Relaxed structures: FrAu3Se2

In FrAu3Se2, one Au atom in 18 was replaced by Mg or Ag. All runs used one cell of 36 atoms, in which the atoms and the lattice relaxed.

FrAu3Se2 (P-3m1), relaxed in vdW-DF2 (VASP) (doubtful: it relaxed to a cell whose proportions differ from the given one's by over 8%):
{"group": "P-3m1", "cell": {"a": 6.97, "c": 5.159}, "sites": [["Au", "3f", 0, 0.5, 0.5], ["Fr", "1a", 0, 0, 0], ["Se", "2d", "1/3", "2/3", 0.2013]]}

FrAu3Se2 (P-3m1), relaxed in r2SCAN+SOC (our DFT code):
{"group": "P-3m1", "cell": {"a": 6.441, "c": 5.362}, "sites": [["Au", "3f", 0, 0.5, 0.5], ["Fr", "1a", 0, 0, 0], ["Se", "2d", "1/3", "2/3", 0.7951]]}

FrAu3Se2 (P-3m1), relaxed in HSE06 (our DFT code) (doubtful: it relaxed to a cell whose proportions differ from the given one's by over 8%):
{"group": "P-3m1", "cell": {"a": 6.503, "c": 5.785}, "sites": [["Au", "3f", 0, 0.5, 0.5], ["Fr", "1a", 0, 0, 0], ["Se", "2d", "1/3", "2/3", 0.7701]]}

Mg substituting for Au in FrAu3Se2 (P-3m1), 1 in 18, relaxed in r2SCAN (our DFT code) (doubtful: the k-mesh, or the interpolation on it, may be too coarse):
{"group": "C2/m", "cell": {"a": 10.773, "b": 19.67, "c": 10.964, "beta": 91.67}, "sites": [["Au", "2b", 0, 0.5, 0], ["Au", "4e", 0.25, 0.25, 0], ["Au", "4f", 0.25, 0.25, 0.5], ["Au", "4g", 0, 0.1649, 0], ["Au", "4h", 0, 0.159, 0.5], ["Au", "8j", 0.2264, 0.4201, 0.4916], ["Au", "8j", 0.2481, 0.4178, 0.998], ["Fr", "4i", 0.0014, 0, 0.7535], ["Fr", "8j", 0.0005, 0.326, 0.2409], ["Mg", "2d", 0, 0.5, 0.5], ["Se", "4i", 0.1546, 0.5, 0.3305], ["Se", "4i", 0.1645, 0.5, 0.8493], ["Se", "8j", 0.1686, 0.1652, 0.8548], ["Se", "8j", 0.176, 0.1596, 0.364]]}

Mg substituting for Au in FrAu3Se2 (P-3m1), 1 in 18, relaxed in PBEsol (our DFT code) (doubtful: the k-mesh, or the interpolation on it, may be too coarse):
{"group": "C2/m", "cell": {"a": 10.46, "b": 18.98, "c": 10.904, "beta": 91.93}, "sites": [["Au", "2d", 0, 0.5, 0.5], ["Au", "4e", 0.25, 0.25, 0], ["Au", "4f", 0.25, 0.25, 0.5], ["Au", "4g", 0, 0.1623, 0], ["Au", "4h", 0, 0.1644, 0.5], ["Au", "8j", 0.2337, 0.4195, 0.9948], ["Au", "8j", 0.2476, 0.4181, 0.498], ["Fr", "4i", 0.0007, 0, 0.7453], ["Fr", "8j", 0.0009, 0.3274, 0.7394], ["Mg", "2b", 0, 0.5, 0], ["Se", "4i", 0.1591, 0.5, 0.8308], ["Se", "4i", 0.162, 0.5, 0.3422], ["Se", "8j", 0.1673, 0.1648, 0.3489], ["Se", "8j", 0.1723, 0.1615, 0.8543]]}

Mg substituting for Au in FrAu3Se2 (P-3m1), 1 in 18, relaxed in vdW-DF2 (VASP) (doubtful: the k-mesh, or the interpolation on it, may be too coarse):
{"group": "C2/m", "cell": {"a": 11.474, "b": 21.33, "c": 10.719, "beta": 90.97}, "sites": [["Au", "2b", 0, 0.5, 0], ["Au", "4e", 0.25, 0.25, 0], ["Au", "4f", 0.25, 0.25, 0.5], ["Au", "4g", 0, 0.1659, 0], ["Au", "4h", 0, 0.154, 0.5], ["Au", "8j", 0.2115, 0.4187, 0.4835], ["Au", "8j", 0.2487, 0.0836, 0.0038], ["Fr", "4i", 0.0096, 0, 0.7502], ["Fr", "8j", 0.0005, 0.3227, 0.7573], ["Mg", "2d", 0, 0.5, 0.5], ["Se", "4i", 0.1423, 0.5, 0.3191], ["Se", "4i", 0.1713, 0.5, 0.8509], ["Se", "8j", 0.1708, 0.1662, 0.8527], ["Se", "8j", 0.182, 0.1573, 0.369]]}

Mg substituting for Au in FrAu3Se2 (P-3m1), 1 in 18, relaxed in r2SCAN+SOC (our DFT code) (doubtful: the k-mesh, or the interpolation on it, may be too coarse):
{"group": "C2/m", "cell": {"a": 10.651, "b": 19.525, "c": 11.066, "beta": 92.04}, "sites": [["Au", "2b", 0, 0.5, 0], ["Au", "4e", 0.25, 0.25, 0], ["Au", "4f", 0.25, 0.25, 0.5], ["Au", "4g", 0, 0.1646, 0], ["Au", "4h", 0, 0.16, 0.5], ["Au", "8j", 0.2286, 0.4207, 0.4936], ["Au", "8j", 0.2477, 0.418, 0.9979], ["Fr", "4i", 0.0007, 0, 0.7545], ["Fr", "8j", 0.0007, 0.3263, 0.2397], ["Mg", "2d", 0, 0.5, 0.5], ["Se", "4i", 0.1554, 0.5, 0.333], ["Se", "4i", 0.1633, 0.5, 0.8488], ["Se", "8j", 0.1681, 0.165, 0.8552], ["Se", "8j", 0.175, 0.1601, 0.3631]]}

Mg substituting for Au in FrAu3Se2 (P-3m1), 1 in 18, relaxed in HSE06 (our DFT code):
{"group": "C2/m", "cell": {"a": 10.819, "b": 19.556, "c": 12.039, "beta": 90.92}, "sites": [["Au", "2b", 0, 0.5, 0], ["Au", "4e", 0.25, 0.25, 0], ["Au", "4f", 0.25, 0.25, 0.5], ["Au", "4g", 0, 0.1666, 0], ["Au", "4h", 0, 0.1561, 0.5], ["Au", "8j", 0.2248, 0.4198, 0.4829], ["Au", "8j", 0.2498, 0.4171, 0.9992], ["Fr", "4i", 0.0058, 0, 0.7518], ["Fr", "8j", 0.0001, 0.3263, 0.7552], ["Mg", "2d", 0, 0.5, 0.5], ["Se", "4i", 0.1536, 0.5, 0.336], ["Se", "4i", 0.1676, 0.5, 0.8653], ["Se", "8j", 0.1687, 0.1662, 0.8669], ["Se", "8j", 0.1794, 0.1568, 0.3799]]}

Ag substituting for Au in FrAu3Se2 (P-3m1), 1 in 18, relaxed in r2SCAN (our DFT code):
{"group": "C2/m", "cell": {"a": 11.027, "b": 19.578, "c": 10.806, "beta": 91.0}, "sites": [["Ag", "2b", 0, 0.5, 0], ["Au", "2d", 0, 0.5, 0.5], ["Au", "4e", 0.25, 0.25, 0], ["Au", "4f", 0.25, 0.25, 0.5], ["Au", "4g", 0, 0.1637, 0], ["Au", "4h", 0, 0.1663, 0.5], ["Au", "8j", 0.2412, 0.4181, 0.9945], ["Au", "8j", 0.2494, 0.4169, 0.4988], ["Fr", "4i", 0.0004, 0, 0.2502], ["Fr", "8j", 0.0011, 0.3308, 0.7478], ["Se", "4i", 0.1639, 0.5, 0.8414], ["Se", "4i", 0.1654, 0.5, 0.3517], ["Se", "8j", 0.1669, 0.1662, 0.3537], ["Se", "8j", 0.1703, 0.1634, 0.8577]]}

Ag substituting for Au in FrAu3Se2 (P-3m1), 1 in 18, relaxed in PBEsol (our DFT code):
{"group": "C2/m", "cell": {"a": 10.68, "b": 18.824, "c": 10.909, "beta": 90.82}, "sites": [["Ag", "2b", 0, 0.5, 0], ["Au", "2d", 0, 0.5, 0.5], ["Au", "4e", 0.25, 0.25, 0], ["Au", "4f", 0.25, 0.25, 0.5], ["Au", "4g", 0, 0.1652, 0], ["Au", "4h", 0, 0.1664, 0.5], ["Au", "8j", 0.2437, 0.4175, 0.9965], ["Au", "8j", 0.2495, 0.4169, 0.4991], ["Fr", "4i", 0, 0, 0.7496], ["Fr", "8j", 0.001, 0.3317, 0.748], ["Se", "4i", 0.1652, 0.5, 0.3473], ["Se", "4i", 0.1653, 0.5, 0.8408], ["Se", "8j", 0.1664, 0.1662, 0.3488], ["Se", "8j", 0.1687, 0.1644, 0.8512]]}

Ag substituting for Au in FrAu3Se2 (P-3m1), 1 in 18, relaxed in vdW-DF2 (VASP) (doubtful: it relaxed to a cell whose proportions differ from the given one's by over 8%):
{"group": "C2/m", "cell": {"a": 11.806, "b": 21.132, "c": 10.438, "beta": 90.99}, "sites": [["Ag", "2d", 0, 0.5, 0.5], ["Au", "2b", 0, 0.5, 0], ["Au", "4e", 0.25, 0.25, 0], ["Au", "4f", 0.25, 0.25, 0.5], ["Au", "4g", 0, 0.1664, 0], ["Au", "4h", 0, 0.1622, 0.5], ["Au", "8j", 0.2395, 0.418, 0.492], ["Au", "8j", 0.2498, 0.4166, 0.9975], ["Fr", "4i", 0.0015, 0, 0.7493], ["Fr", "8j", 0.0008, 0.3301, 0.2481], ["Se", "4i", 0.1628, 0.5, 0.3361], ["Se", "4i", 0.1664, 0.5, 0.8493], ["Se", "8j", 0.1678, 0.1662, 0.8516], ["Se", "8j", 0.1718, 0.1629, 0.3572]]}

Ag substituting for Au in FrAu3Se2 (P-3m1), 1 in 18, relaxed in r2SCAN+SOC (our DFT code):
{"group": "C2/m", "cell": {"a": 10.958, "b": 19.461, "c": 10.859, "beta": 91.07}, "sites": [["Ag", "2d", 0, 0.5, 0.5], ["Au", "2b", 0, 0.5, 0], ["Au", "4e", 0.25, 0.25, 0], ["Au", "4f", 0.25, 0.25, 0.5], ["Au", "4g", 0, 0.1664, 0], ["Au", "4h", 0, 0.1637, 0.5], ["Au", "8j", 0.2416, 0.4182, 0.4944], ["Au", "8j", 0.2494, 0.4169, 0.9988], ["Fr", "4i", 0.0003, 0, 0.7504], ["Fr", "8j", 0.0012, 0.3308, 0.2478], ["Se", "4i", 0.1645, 0.5, 0.3414], ["Se", "4i", 0.1653, 0.5, 0.8517], ["Se", "8j", 0.1668, 0.1662, 0.8538], ["Se", "8j", 0.1702, 0.1633, 0.3577]]}

Ag substituting for Au in FrAu3Se2 (P-3m1), 1 in 18, relaxed in HSE06 (our DFT code) (doubtful: it relaxed to a cell whose proportions differ from the given one's by over 8%):
{"group": "C2/m", "cell": {"a": 11.058, "b": 19.673, "c": 11.722, "beta": 91.22}, "sites": [["Ag", "2b", 0, 0.5, 0], ["Au", "2d", 0, 0.5, 0.5], ["Au", "4e", 0.25, 0.25, 0], ["Au", "4f", 0.25, 0.25, 0.5], ["Au", "4g", 0, 0.1637, 0], ["Au", "4h", 0, 0.1663, 0.5], ["Au", "8j", 0.2432, 0.418, 0.9938], ["Au", "8j", 0.2493, 0.4169, 0.4988], ["Fr", "4i", 0.0005, 0, 0.2509], ["Fr", "8j", 0.0016, 0.3308, 0.7478], ["Se", "4i", 0.164, 0.5, 0.8547], ["Se", "4i", 0.1649, 0.5, 0.3643], ["Se", "8j", 0.1666, 0.1661, 0.3664], ["Se", "8j", 0.17, 0.1634, 0.8701]]}
